Relaxed crystal structures

PtSnS (R3), relaxed in r2SCAN+rVV10:
{"group": "R3", "cell": {"a": 8.686, "c": 10.614}, "sites": [["Pt", "3a", 0, 0, 0], ["Pt", "9b", 0.1529, 0.8288, 0.3215], ["Sn", "3a", 0, 0, 0.6054], ["Sn", "9b", 0.5788, 0.6573, 0.529], ["S", "3a", 0, 0, 0.3688], ["S", "9b", 0.4214, 0.3401, 0.4504]]}

SnIr2S3 (P21), relaxed in r2SCAN+rVV10:
{"group": "P2_1", "cell": {"a": 5.884, "b": 5.879, "c": 5.901, "beta": 94.98}, "sites": [["Ir", "2a", 0.0142, 0, 0.7479], ["Ir", "2a", 0.5, -0.0225, 0.274], ["Sn", "2a", 0.3742, 0.3685, 0.1193], ["S", "2a", 0.6224, 0.6103, 0.3781], ["S", "2a", 0.1284, 0.6151, 0.6247], ["S", "2a", 0.8669, 0.3629, 0.8687]]}

Tl4SnS3 (Cc), relaxed in r2SCAN+rVV10:
{"group": "Ia", "cell": {"a": 12.656, "b": 8.589, "c": 8.078, "beta": 91.42}, "sites": [["Tl", "4a", 0.16, 0.6568, 0.147], ["Tl", "4a", 0.8755, 0.61, 0.2192], ["Tl", "4a", 0.1812, 0.3413, 0.8677], ["Tl", "4a", 0.8641, 0.3537, 0.8558], ["Sn", "4a", 0.0256, 0.0064, 0.02], ["S", "4a", 0.2228, -0.0149, 0.004], ["S", "4a", 0.0116, 0.878, 0.3063], ["S", "4a", 0.0203, 0.2157, 0.6361]]}

Tl4SnS4 (P-421c), relaxed in r2SCAN+rVV10:
{"group": "P-42_1c", "cell": {"a": 8.249, "c": 7.959}, "sites": [["Sn", "2a", 0, 0, 0], ["S", "8e", 0.0768, 0.2382, 0.1553], ["Tl", "8e", 0.4004, 0.2271, 0.9526]]}

Tl4SnSBr4 (Pm), relaxed in r2SCAN+rVV10:
{"group": "Pm", "cell": {"a": 8.863, "b": 3.795, "c": 8.881, "beta": 89.98}, "sites": [["Sn", "1a", 0.05, 0, 0.017], ["Tl", "1a", 0.1924, 0, 0.4022], ["Tl", "1a", 0.3968, 0, 0.7926], ["Tl", "1a", 0.5877, 0, 0.1833], ["Tl", "1a", 0.7891, 0, 0.6011], ["S", "1b", 0.2418, 0.5, 0.0822], ["Br", "1b", 0.4811, 0.5, 0.4878], ["Br", "1b", 0.6754, 0.5, 0.8912], ["Br", "1b", 0.8742, 0.5, 0.2867], ["Br", "1b", 0.0797, 0.5, 0.693]]}

Tl4SnSBr4 (Pm), relaxed in r2SCAN+rVV10:
{"group": "Pm", "cell": {"a": 8.708, "b": 3.951, "c": 9.159, "beta": 91.47}, "sites": [["Sn", "1b", 0.02, 0.5, 0.01], ["Tl", "1a", 0.1638, 0, 0.397], ["Tl", "1a", 0.3574, 0, 0.7539], ["Tl", "1a", 0.575, 0, 0.1674], ["Tl", "1a", 0.7499, 0, 0.5945], ["S", "1a", 0.2127, 0, 0.0606], ["Br", "1b", 0.4615, 0.5, 0.442], ["Br", "1b", 0.6182, 0.5, 0.8777], ["Br", "1b", 0.8682, 0.5, 0.3142], ["Br", "1b", 0.0522, 0.5, 0.6911]]}

Tl4SnSe2S2 (P-1), relaxed in r2SCAN+rVV10:
{"group": "P-1", "cell": {"a": 8.337, "b": 8.256, "c": 8.552, "alpha": 106.97, "beta": 106.65, "gamma": 89.84}, "sites": [["Sn", "2i", 0.7996, 0.6871, 0.7499], ["Se", "2i", 0.1025, 0.7938, 0.9263], ["Se", "2i", 0.6075, 0.6913, 0.9324], ["S", "2i", 0.809, 0.3972, 0.5801], ["S", "2i", 0.6935, 0.8719, 0.5796], ["Tl", "2i", 0.2077, 0.4547, 0.72], ["Tl", "2i", 0.3906, 0.9006, 0.7258], ["Tl", "2i", 0.021, 0.0884, 0.7475], ["Tl", "2i", 0.6021, 0.2819, 0.7684]]}

Tl4SnSe3S (P-1), relaxed in r2SCAN:
{"group": "P-1", "cell": {"a": 8.488, "b": 8.496, "c": 8.706, "alpha": 106.09, "beta": 105.75, "gamma": 91.31}, "sites": [["Sn", "2i", 0.7994, 0.6778, 0.7436], ["Se", "2i", 0.0941, 0.7877, 0.9203], ["Se", "2i", 0.6079, 0.6764, 0.9216], ["S", "2i", 0.8098, 0.3983, 0.5806], ["Se", "2i", 0.6981, 0.8693, 0.568], ["Tl", "2i", 0.2011, 0.455, 0.7195], ["Tl", "2i", 0.3966, 0.8825, 0.7216], ["Tl", "2i", 0.0381, 0.0874, 0.7684], ["Tl", "2i", 0.6109, 0.2816, 0.7776]]}

Tl4SnSe2S2 (P-1), relaxed in r2SCAN:
{"group": "P-1", "cell": {"a": 8.436, "b": 8.428, "c": 8.69, "alpha": 106.7, "beta": 106.88, "gamma": 90.32}, "sites": [["Sn", "2i", 0.7978, 0.6818, 0.747], ["Se", "2i", 0.0982, 0.7891, 0.922], ["Se", "2i", 0.6086, 0.6822, 0.9263], ["S", "2i", 0.8068, 0.399, 0.58], ["S", "2i", 0.6943, 0.8641, 0.5803], ["Tl", "2i", 0.2009, 0.4526, 0.717], ["Tl", "2i", 0.3972, 0.8909, 0.7219], ["Tl", "2i", 0.0228, 0.0828, 0.7581], ["Tl", "2i", 0.6025, 0.283, 0.7686]]}

Tl4SnSe2S2 (Cc), relaxed in r2SCAN+rVV10:
{"group": "Cc", "cell": {"a": 11.774, "b": 11.63, "c": 8.264, "beta": 109.58}, "sites": [["Sn", "4a", 0, 0.1992, 0], ["Se", "4a", 0.1933, 0.1078, 0.1943], ["Se", "4a", 0.8958, 0.2916, 0.1897], ["S", "4a", 0.8741, 0.0463, 0.8335], ["S", "4a", 0.0539, 0.3458, 0.8334], ["Tl", "4a", 0.0915, 0.8759, 0.0109], ["Tl", "4a", 0.9003, 0.5141, -0.0005], ["Tl", "4a", 0.3164, 0.2959, 0.0234], ["Tl", "4a", 0.6967, 0.0971, 0.009]]}

Tl4SnSe3S (Cc), relaxed in r2SCAN+rVV10:
{"group": "Cc", "cell": {"a": 11.918, "b": 11.664, "c": 8.279, "beta": 108.77}, "sites": [["Sn", "4a", 0, 0.1976, 0], ["Se", "4a", 0.1912, 0.109, 0.19], ["Se", "4a", 0.8964, 0.2917, 0.1885], ["S", "4a", 0.8783, 0.0452, 0.8338], ["Se", "4a", 0.0567, 0.3518, 0.8225], ["Tl", "4a", 0.0909, 0.8773, 0.0069], ["Tl", "4a", 0.8921, 0.5125, -0.0124], ["Tl", "4a", 0.3209, 0.2971, 0.0251], ["Tl", "4a", 0.697, 0.1017, 0.0018]]}

Tl4SnSe3S (P-1), relaxed in r2SCAN+rVV10:
{"group": "P-1", "cell": {"a": 8.391, "b": 8.324, "c": 8.568, "alpha": 106.62, "beta": 105.55, "gamma": 90.73}, "sites": [["Sn", "2i", 0.8019, 0.6814, 0.747], ["Se", "2i", 0.0985, 0.7929, 0.9251], ["Se", "2i", 0.6082, 0.6856, 0.9295], ["S", "2i", 0.8128, 0.3944, 0.5807], ["Se", "2i", 0.696, 0.8749, 0.5685], ["Tl", "2i", 0.2091, 0.458, 0.7225], ["Tl", "2i", 0.3919, 0.8932, 0.729], ["Tl", "2i", 0.0349, 0.0925, 0.7564], ["Tl", "2i", 0.6101, 0.2806, 0.7776]]}

Tl4SnSe3S (Cc), relaxed in r2SCAN+rVV10:
{"group": "Cc", "cell": {"a": 12.085, "b": 11.622, "c": 8.058, "beta": 107.99}, "sites": [["Sn", "4a", 0, 0.2077, 0], ["Se", "4a", 0.1885, 0.1275, 0.2039], ["S", "4a", 0.896, 0.294, 0.1764], ["Se", "4a", 0.8896, 0.0413, 0.816], ["Se", "4a", 0.0568, 0.3661, 0.8216], ["Tl", "4a", 0.094, 0.889, 0.0474], ["Tl", "4a", 0.8861, 0.5141, -0.0174], ["Tl", "4a", 0.3138, 0.2965, -0.0062], ["Tl", "4a", 0.6889, 0.1271, -0.0416]]}
